Relaxed structures: P63/mmc Nb2AlC(0001) on Fddd TiSi2(001)

7 cells of Nb2AlC(0001) on 3 of TiSi2(001), with [1-540] along [010]; the film is strained by +1.0% and +0.4% in the plane and −0.5% along its normal. The learned potential PET-MAD placed the film on the substrate, for up to three pairs of terminations. DFT then relaxed up to 6 Å on each side of the interface, with the rest of the substrate held and the rest of the film rigid, and the same atoms of each slab alone.

The interface (14 Al, 14 C, 28 Nb, 36 Si and 18 Ti atoms), relaxed in r2SCAN+rVV10:
110
Lattice="7.1139 4.1312 0 -7.1555 4.1312 0 0 0 38.4" pbc="T T F"
Si -2.375 1.488 6.983
Si 2.381 1.488 6.983
Si -0.024 2.642 6.985
Ti -2.403 4.13 6.961
Ti 2.353 4.13 6.961
Ti 7.11 4.13 6.961
Si -0.018 5.619 6.983
Si -2.423 6.773 6.985
Si 2.333 6.773 6.985
Si 0.021 1.376 9.091
Si -2.422 2.752 9.09
Si 2.334 2.752 9.09
Ti -4.778 4.131 9.064
Ti -0.022 4.131 9.064
Ti 4.735 4.131 9.064
Si -2.378 5.507 9.091
Si 2.378 5.507 9.091
Si -0.065 6.883 9.09
Ti -1.2 2.065 11.198
Ti 3.556 2.065 11.198
Si -3.562 3.47 11.196
Si 1.195 3.47 11.196
Si 5.951 3.47 11.196
Si -5.997 4.792 11.196
Si -1.241 4.792 11.196
Si 3.515 4.792 11.196
Ti 1.157 6.197 11.198
Ti -3.587 2.072 13.289
Ti 1.183 2.064 13.297
Si -5.946 3.463 13.321
Si -1.153 3.454 13.3
Si -3.636 4.805 13.293
Si 5.907 4.788 13.305
Ti -1.225 6.192 13.324
Si 3.576 3.469 13.352
Si 1.139 4.794 13.352
Si 2.404 1.431 15.445
Si -0.047 2.687 15.427
Si -4.792 2.769 15.433
Ti -2.373 4.175 15.364
Si 4.738 5.476 15.381
Ti 2.356 4.151 15.549
Si 0.025 5.568 15.522
Si -2.441 6.812 15.518
Ti -0.054 8.254 15.483
Si -2.39 2.737 17.301
Ti 0.041 3.986 17.534
Ti -4.715 4.22 17.529
Ti 4.553 4.139 17.566
Si -0.209 1.247 17.707
Si 2.325 2.684 17.743
Si -2.209 5.303 17.683
Si 2.431 5.808 17.786
Si -0.072 6.938 17.785
Nb -2.429 2.679 19.821
Nb 0.681 2.141 19.921
Nb -5.493 3.219 19.945
Nb -0.463 5.113 19.935
Nb -3.493 5.689 19.881
Nb 5.798 3.921 19.974
Nb 2.673 4.431 19.954
C -0.752 3.302 21.132
C -3.781 3.864 21.131
C 0.334 0.347 21.189
C 2.33 2.701 21.219
C 4.356 5.083 21.162
C 1.278 5.63 21.185
C -1.784 6.266 21.176
Nb -1.068 1.549 22.399
Nb 4.027 3.304 22.396
Nb 0.936 3.887 22.394
Nb -2.123 4.467 22.375
Nb -5.148 5.053 22.387
Nb 2.997 6.246 22.401
Nb -0.078 6.834 22.425
Al 0.635 2.117 24.624
Al -2.426 2.707 24.624
Al -5.487 3.297 24.624
Al 5.722 3.888 24.624
Al 2.661 4.478 24.624
Al -0.399 5.068 24.624
Al -3.46 5.658 24.624
Nb -1.059 1.524 26.847
Nb 4.028 3.295 26.847
Nb 0.968 3.885 26.847
Nb -2.093 4.475 26.847
Nb -5.154 5.066 26.847
Nb 2.994 6.246 26.847
Nb -0.066 6.836 26.847
C 0.303 0.344 28.089
C 2.33 2.704 28.089
C -0.731 3.295 28.089
C -3.792 3.885 28.089
C 4.356 5.065 28.089
C 1.296 5.655 28.089
C -1.765 6.245 28.089
Nb 0.634 2.113 29.316
Nb -2.427 2.703 29.316
Nb -5.488 3.293 29.316
Nb 5.721 3.883 29.316
Nb 2.66 4.473 29.316
Nb -0.401 5.064 29.316
Nb -3.461 5.654 29.316
Al -1.055 1.533 31.517
Al 4.032 3.304 31.517
Al 0.971 3.894 31.517
Al -2.089 4.484 31.517
Al -5.15 5.074 31.517
Al 2.998 6.254 31.517
Al -0.063 6.845 31.517

The strained slab of P63/mmc Nb2AlC(0001) alone (14 Al, 14 C and 28 Nb atoms), relaxed in r2SCAN+rVV10:
56
Lattice="7.1139 4.1312 0 -7.1555 4.1312 0 0 0 25.6" pbc="T T F"
Nb 0.641 2.128 7.012
Nb -2.42 2.718 7.012
Nb -5.481 3.308 7.012
Nb 5.728 3.898 7.012
Nb 2.667 4.488 7.012
Nb -0.393 5.078 7.012
Nb -3.454 5.669 7.012
C 0.301 0.356 8.173
C 2.328 2.716 8.173
C -0.733 3.306 8.173
C -3.794 3.897 8.173
C 4.354 5.077 8.173
C 1.294 5.667 8.173
C -1.767 6.257 8.173
Nb -1.075 1.534 9.423
Nb 4.013 3.304 9.423
Nb 0.952 3.894 9.423
Nb -2.109 4.484 9.423
Nb -5.17 5.075 9.423
Nb 2.978 6.255 9.423
Nb -0.082 6.845 9.423
Al 0.633 2.129 11.666
Al -2.428 2.719 11.666
Al -5.488 3.309 11.666
Al 5.721 3.899 11.666
Al 2.66 4.489 11.666
Al -0.401 5.08 11.666
Al -3.462 5.67 11.666
Nb -1.06 1.536 13.89
Nb 4.027 3.307 13.89
Nb 0.966 3.897 13.89
Nb -2.095 4.487 13.89
Nb -5.155 5.077 13.89
Nb 2.993 6.258 13.89
Nb -0.068 6.848 13.89
C 0.302 0.355 15.132
C 2.328 2.716 15.132
C -0.733 3.306 15.132
C -3.793 3.897 15.132
C 4.355 5.077 15.132
C 1.294 5.667 15.132
C -1.767 6.257 15.132
Nb 0.632 2.124 16.358
Nb -2.429 2.715 16.358
Nb -5.489 3.305 16.358
Nb 5.719 3.895 16.358
Nb 2.659 4.485 16.358
Nb -0.402 5.075 16.358
Nb -3.463 5.665 16.358
Al -1.057 1.545 18.559
Al 4.031 3.315 18.559
Al 0.97 3.905 18.559
Al -2.091 4.496 18.559
Al -5.152 5.086 18.559
Al 2.997 6.266 18.559
Al -0.064 6.856 18.559
